Relaxed structures: Cmce Bi2TeO6(010) on F-43m GaP(100)

1 cell of Bi2TeO6(010) on 2 of GaP(100), with [001] along [001]; the film is strained by +1.4% and +1.1% in the plane and −1.1% along its normal. The learned potential PET-MAD placed the film on the substrate, for up to three pairs of terminations. DFT then relaxed up to 6 Å on each side of the interface, with the rest of the substrate held and the rest of the film rigid, and the same atoms of each slab alone.

The interface (12 Bi, 14 Ga, 36 O, 14 P and 6 Te atoms), relaxed in r2SCAN+rVV10:
82
Lattice="3.8427 3.8427 0 -3.8427 3.8427 0 0 0 57.6" pbc="T T F"
Ga 1.922 1.923 7.202
P -1.916 3.591 7.333
P 1.925 4.096 7.332
Ga -3.838 3.842 8.779
Ga 0.003 3.841 8.78
P 0.007 1.92 10.164
P -0.002 5.763 10.163
Ga -1.92 1.922 11.511
Ga -1.917 5.763 11.519
P -1.921 3.843 12.872
P 1.921 3.843 12.872
Ga 0 0 14.231
Ga 0 3.843 14.231
P 0 1.921 15.589
P 0 5.764 15.589
Ga -1.921 1.921 16.948
Ga 1.921 1.921 16.948
P -1.921 3.843 18.307
P 1.921 3.843 18.307
Ga -0.001 3.852 19.645
Ga -0.001 7.677 19.685
P 0.006 1.953 21.012
P 0.001 5.731 21.038
Ga -1.895 1.966 22.387
Ga -1.942 5.712 22.396
P -2.386 3.813 23.766
P 1.855 3.84 23.772
Ga -0.294 4.157 24.438
O 2.518 3.92 25.208
O -0.039 4.966 26.047
Bi -2.045 2.101 26.61
Bi 2.334 2.403 27.455
O 0.362 7.166 27.523
O 1.807 4.559 28.211
O -0.827 5.028 29.206
O 0.548 2.673 29.418
Te -3.177 4.353 30.001
Te 0.846 4.464 29.977
O 1.303 6.297 30.35
O 2.669 4.013 30.588
O 0.391 4.207 31.791
O -2.804 4.685 31.793
Bi -1.151 2.565 32.784
Bi -1.247 6.315 32.788
O 0.719 2.522 34.047
O -1.201 4.438 34.057
O 2.639 4.445 34.066
O 0.724 6.362 34.053
Bi -3.171 4.391 35.323
Bi 0.761 4.49 35.327
O -1.524 2.28 36.321
O -0.879 6.599 36.319
O 0.722 2.526 37.661
O -1.217 4.439 37.743
Te -1.198 2.518 38.134
Te -1.202 6.362 38.135
O 2.668 4.439 38.53
O 0.721 6.342 38.599
O -1.53 6.128 39.948
O -0.883 2.764 39.95
Bi 0.675 4.394 40.946
Bi -3.072 4.486 40.941
O 0.721 2.517 42.215
O -1.203 4.444 42.205
O 2.645 4.441 42.211
O 0.717 6.366 42.224
Bi -1.249 2.47 43.481
Bi -1.161 6.411 43.485
O -3.446 4.201 44.479
O 1.043 4.678 44.477
O -1.22 4.731 45.826
O 0.416 2.54 45.868
Te -3.146 4.468 46.311
Te 0.701 4.454 46.309
O 2.61 4.169 46.82
O 0.992 6.394 46.767
O 1.029 1.065 48.124
O 0.232 4.159 48.122
Bi -0.804 2.615 49.363
Bi -1.283 5.972 49.371
O 0.928 2.775 50.436
O -1.447 4.238 50.443

The strained slab of Cmce Bi2TeO6(010) alone (12 Bi, 36 O and 6 Te atoms), relaxed in r2SCAN+rVV10:
54
Lattice="3.8427 3.8427 0 -3.8427 3.8427 0 0 0 38.4" pbc="T T F"
O 2.814 4.642 6.915
O 0.477 6.145 6.925
Bi -1.637 2.437 7.982
Bi 2.673 2.914 7.977
O -3.469 3.978 9.232
O 1.167 4.72 9.231
O -1.204 4.705 10.536
O 0.417 2.487 10.595
Te -3.138 4.414 11.034
Te 0.704 4.429 11.034
O 2.623 4.159 11.514
O 0.98 6.343 11.469
O 0.363 4.202 12.856
O -2.833 4.68 12.858
Bi -1.179 2.56 13.849
Bi -1.275 6.31 13.854
O 0.69 2.517 15.113
O -1.229 4.433 15.122
O 2.61 4.44 15.132
O 0.695 6.357 15.119
Bi -3.199 4.386 16.389
Bi 0.732 4.485 16.392
O -1.553 2.275 17.387
O -0.907 6.594 17.385
O 0.694 2.521 18.726
O -1.245 4.434 18.809
Te -1.227 2.513 19.2
Te -1.23 6.357 19.201
O 2.639 4.435 19.595
O 0.692 6.337 19.664
O -0.911 2.759 21.016
O -1.559 6.123 21.014
Bi 0.646 4.389 22.012
Bi -3.101 4.481 22.007
O 0.692 2.512 23.28
O -1.231 4.439 23.271
O 2.617 4.436 23.277
O 0.689 6.362 23.289
Bi -1.278 2.465 24.547
Bi -1.189 6.406 24.55
O -3.474 4.196 25.544
O 1.014 4.673 25.543
O 0.387 2.535 26.934
O -1.248 4.726 26.891
Te 0.672 4.45 27.374
Te -3.174 4.463 27.376
O 0.963 6.389 27.833
O 2.581 4.165 27.886
O 1 1.061 29.19
O 0.204 4.154 29.188
Bi -0.833 2.61 30.429
Bi -1.311 5.967 30.436
O 0.9 2.771 31.501
O -1.476 4.233 31.508

The interface (12 Bi, 14 Ga, 36 O, 14 P and 6 Te atoms), relaxed in r2SCAN+rVV10:
82
Lattice="3.8427 3.8427 0 -3.8427 3.8427 0 0 0 57.6" pbc="T T F"
P -1.919 3.831 6.746
Ga -3.376 3.841 8.439
Ga -0.467 3.842 8.443
P 0.002 1.92 9.721
P 0 5.765 9.721
Ga 1.923 1.947 11.101
Ga 1.922 5.737 11.099
P -1.922 3.842 12.443
P 1.921 3.842 12.47
Ga 0 0 13.809
Ga 0 3.843 13.809
P 0 1.921 15.168
P 0 5.764 15.168
Ga -1.921 1.921 16.527
Ga 1.921 1.921 16.527
P -1.921 3.843 17.885
P 1.921 3.843 17.885
Ga 0 0 19.244
Ga 0 3.843 19.244
P 0.011 1.922 20.573
P 0.001 5.756 20.624
Ga -1.876 1.961 21.951
Ga -1.954 5.684 21.974
P 1.951 3.831 23.193
P -1.94 3.806 23.434
Ga 0.138 3.95 24.622
Ga 3.681 3.844 24.75
P 0.127 2.011 25.798
O 0.349 5.285 25.935
O 2.668 3.446 26.371
Bi 2.015 5.209 27.447
Bi -1.56 5.502 27.425
O 0.926 3.209 28.534
O 0.177 6.69 28.547
O -1.402 3.385 29.89
O 0.177 1.151 30.013
Te 0.497 3.068 30.374
Te 0.5 6.932 30.373
O 0.824 4.995 30.679
O 2.423 2.777 30.831
O 0.163 2.859 32.197
O -3.032 3.337 32.199
Bi -1.475 4.967 33.195
Bi 2.464 5.06 33.19
O 0.491 1.175 34.454
O -1.429 3.091 34.464
O 2.411 3.097 34.473
O 0.496 5.014 34.46
Bi 0.533 3.142 35.733
Bi 0.444 6.886 35.73
O 2.091 4.775 36.728
O -1.106 5.251 36.726
O 0.494 1.178 38.068
O -1.445 3.091 38.15
Te -1.429 5.014 38.542
Te 2.417 5.013 38.541
O 2.44 3.092 38.936
O 0.493 4.995 39.006
O -1.111 1.416 40.357
O -1.758 4.78 40.355
Bi 0.543 6.981 41.348
Bi 0.447 3.046 41.353
O 0.493 1.169 42.621
O -1.431 3.096 42.612
O 2.417 3.093 42.618
O 0.49 5.019 42.631
Bi 2.366 4.965 43.888
Bi -1.388 5.063 43.891
O 0.815 3.33 44.884
O 0.169 6.696 44.886
O -1.447 3.383 46.232
O 0.188 1.192 46.275
Te 0.473 3.107 46.715
Te 0.469 6.963 46.717
O 2.382 2.821 47.227
O 0.764 5.046 47.174
O 0.004 2.811 48.529
O -3.042 3.56 48.531
Bi -1.032 1.267 49.77
Bi -1.511 4.624 49.778
O 0.7 1.428 50.842
O -1.675 2.89 50.85
